Relaxed structures from a DFT study of a free-standing (100) film of 12 cation layers cut from monoclinic (P21/c) HfO2; bare

They can include metastable forms, forms that only their symmetry keeps from distorting, and reference structures, such as a clean host or a free molecule. Many lattices were held, and may come from another functional. Learned potentials proposed many of the starting structures, and made any amorphous part.

A film (24 Hf and 48 O atoms), relaxed in r2SCAN+rVV10:
72
Lattice="5.1829 0 0 0 5.2489 0 0 0 43.3" pbc="T T F"
O 0.908 1.187 7.009
O 1.685 3.811 7.01
Hf 2.233 0.171 8.027
Hf 0.36 2.795 8.027
O 3.817 1.475 8.778
O 3.958 4.1 8.778
O 1.329 1.625 9.461
O 1.264 4.25 9.461
Hf 4.928 0.27 10.216
Hf 2.848 2.894 10.216
O 4.364 2.044 11.234
O 3.412 4.668 11.235
O 0.806 0.211 11.988
O 1.786 2.835 11.987
Hf 0.227 1.993 13.002
Hf 2.366 4.617 13.002
O 3.839 0.664 13.85
O 3.937 3.289 13.85
O 1.34 0.774 14.391
O 1.253 3.398 14.391
Hf 2.811 2.069 15.238
Hf 4.966 4.693 15.238
O 4.37 1.229 16.255
O 3.408 3.853 16.255
O 1.778 2.012 17.004
O 0.815 4.636 17.004
Hf 0.217 1.172 18.02
Hf 2.377 3.797 18.02
O 3.934 2.469 18.871
O 3.843 5.093 18.871
O 1.251 2.576 19.409
O 1.343 5.201 19.408
Hf 2.808 1.249 20.259
Hf 4.969 3.873 20.259
O 4.371 0.411 21.274
O 3.407 3.035 21.275
O 1.779 1.195 22.025
O 0.815 3.819 22.025
Hf 0.217 0.356 23.04
Hf 2.378 2.98 23.04
O 3.934 1.652 23.891
O 3.843 4.276 23.891
O 1.252 1.76 24.429
O 1.343 4.385 24.428
Hf 2.809 0.432 25.279
Hf 4.969 3.057 25.279
O 3.408 2.217 26.295
O 4.37 4.842 26.295
O 1.778 0.378 27.044
O 0.816 3.002 27.045
Hf 2.375 2.162 28.061
Hf 0.22 4.787 28.061
O 3.932 0.832 28.908
O 3.846 3.456 28.908
O 1.248 0.943 29.45
O 1.347 3.568 29.449
Hf 4.959 2.239 30.298
Hf 2.82 4.864 30.298
O 3.401 1.397 31.312
O 4.379 4.022 31.311
O 0.822 2.191 32.065
O 1.773 4.816 32.064
Hf 2.338 1.34 33.083
Hf 0.258 3.965 33.083
O 3.857 2.609 33.839
O 3.922 5.234 33.839
O 1.228 0.136 34.521
O 1.368 2.76 34.521
Hf 4.826 1.439 35.272
Hf 2.953 4.063 35.273
O 3.502 0.422 36.29
O 4.277 3.046 36.291

A film (24 Hf and 48 O atoms), relaxed in r2SCAN+rVV10:
72
Lattice="5.1829 0 0 0 5.2489 0 0 0 43.3" pbc="T T F"
O 0.9 1.218 6.989
O 1.674 3.842 6.99
Hf 2.223 0.2 8.008
Hf 0.351 2.825 8.008
O 3.808 1.503 8.759
O 3.949 4.128 8.759
O 1.319 1.653 9.442
O 1.255 4.278 9.442
Hf 4.918 0.298 10.197
Hf 2.838 2.922 10.197
O 4.354 2.07 11.215
O 3.403 4.694 11.216
O 0.798 0.238 11.968
O 1.776 2.863 11.968
Hf 0.218 2.019 12.983
Hf 2.356 4.644 12.983
O 3.829 0.69 13.831
O 3.928 3.315 13.83
O 1.329 0.8 14.372
O 1.244 3.425 14.372
Hf 2.801 2.094 15.219
Hf 4.955 4.718 15.219
O 4.358 1.251 16.237
O 3.399 3.875 16.238
O 1.767 2.035 16.984
O 0.806 4.659 16.984
Hf 0.207 1.192 18.002
Hf 2.366 3.817 18.002
O 3.923 2.487 18.853
O 3.833 5.111 18.853
O 1.242 2.595 19.39
O 1.332 5.219 19.39
Hf 2.798 1.265 20.241
Hf 4.958 3.889 20.241
O 4.359 0.423 21.258
O 3.399 3.047 21.259
O 1.767 1.207 22.006
O 0.807 3.831 22.006
Hf 0.207 0.365 23.023
Hf 2.367 2.989 23.023
O 3.924 1.659 23.874
O 3.834 4.284 23.875
O 1.242 1.767 24.412
O 1.333 4.391 24.411
Hf 2.8 0.437 25.263
Hf 4.959 3.062 25.263
O 3.4 2.22 26.281
O 4.36 4.845 26.28
O 1.768 0.38 27.027
O 0.808 3.004 27.027
Hf 2.365 2.161 28.045
Hf 0.212 4.785 28.045
O 3.922 0.83 28.893
O 3.837 3.454 28.893
O 1.239 0.939 29.433
O 1.338 3.564 29.433
Hf 4.948 2.235 30.281
Hf 2.812 4.859 30.281
O 3.391 1.392 31.299
O 4.37 4.017 31.298
O 0.818 2.183 32.045
O 1.76 4.807 32.045
Hf 2.331 1.309 33.071
Hf 0.247 3.933 33.072
O 3.93 0.04 33.815
O 3.831 2.664 33.815
O 1.338 0.027 34.532
O 1.241 2.652 34.532
Hf 4.821 1.279 35.264
Hf 2.941 3.903 35.264
O 3.569 2.37 36.311
O 4.194 4.994 36.31

A film (24 Hf and 48 O atoms), relaxed in r2SCAN+rVV10:
72
Lattice="5.1829 0 0 0 5.2489 0 0 0 43.4" pbc="T T F"
O 1.604 1.885 7.023
O 0.98 4.51 7.024
Hf 2.232 0.353 8.069
Hf 0.353 2.977 8.07
O 3.932 1.604 8.801
O 3.836 4.228 8.801
O 1.343 1.592 9.519
O 1.243 4.217 9.519
Hf 4.926 0.322 10.262
Hf 2.842 2.947 10.262
O 4.355 2.072 11.289
O 3.415 4.696 11.29
O 0.804 0.238 12.035
O 1.781 2.863 12.034
Hf 0.226 2.018 13.052
Hf 2.361 4.643 13.052
O 3.835 0.689 13.9
O 3.934 3.313 13.9
O 1.335 0.798 14.441
O 1.251 3.423 14.441
Hf 2.808 2.091 15.288
Hf 4.961 4.715 15.288
O 4.364 1.246 16.307
O 3.407 3.87 16.308
O 1.772 2.03 17.052
O 0.814 4.654 17.053
Hf 0.214 1.186 18.071
Hf 2.373 3.811 18.071
O 3.93 2.481 18.922
O 3.84 5.105 18.922
O 1.249 2.587 19.459
O 1.339 5.212 19.459
Hf 2.805 1.258 20.31
Hf 4.965 3.882 20.31
O 4.366 0.416 21.326
O 3.405 3.04 21.327
O 1.774 1.198 22.074
O 0.813 3.822 22.075
Hf 0.214 0.355 23.091
Hf 2.374 2.98 23.091
O 3.93 1.65 23.942
O 3.84 4.274 23.942
O 1.248 1.757 24.48
O 1.34 4.381 24.479
Hf 2.806 0.428 25.33
Hf 4.965 3.052 25.33
O 3.405 2.21 26.348
O 4.367 4.835 26.347
O 1.774 0.368 27.094
O 0.813 2.992 27.095
Hf 2.371 2.15 28.112
Hf 0.218 4.774 28.113
O 3.928 0.819 28.959
O 3.843 3.444 28.959
O 1.245 0.928 29.5
O 1.344 3.552 29.5
Hf 4.953 2.224 30.348
Hf 2.818 4.848 30.347
O 3.396 1.381 31.365
O 4.376 4.006 31.364
O 0.822 2.17 32.112
O 1.765 4.795 32.111
Hf 2.336 1.297 33.138
Hf 0.252 3.921 33.138
O 3.935 0.027 33.88
O 3.836 2.652 33.881
O 1.342 0.016 34.598
O 1.246 2.641 34.598
Hf 4.825 1.268 35.33
Hf 2.946 3.892 35.33
O 3.576 2.362 36.377
O 4.196 4.986 36.376
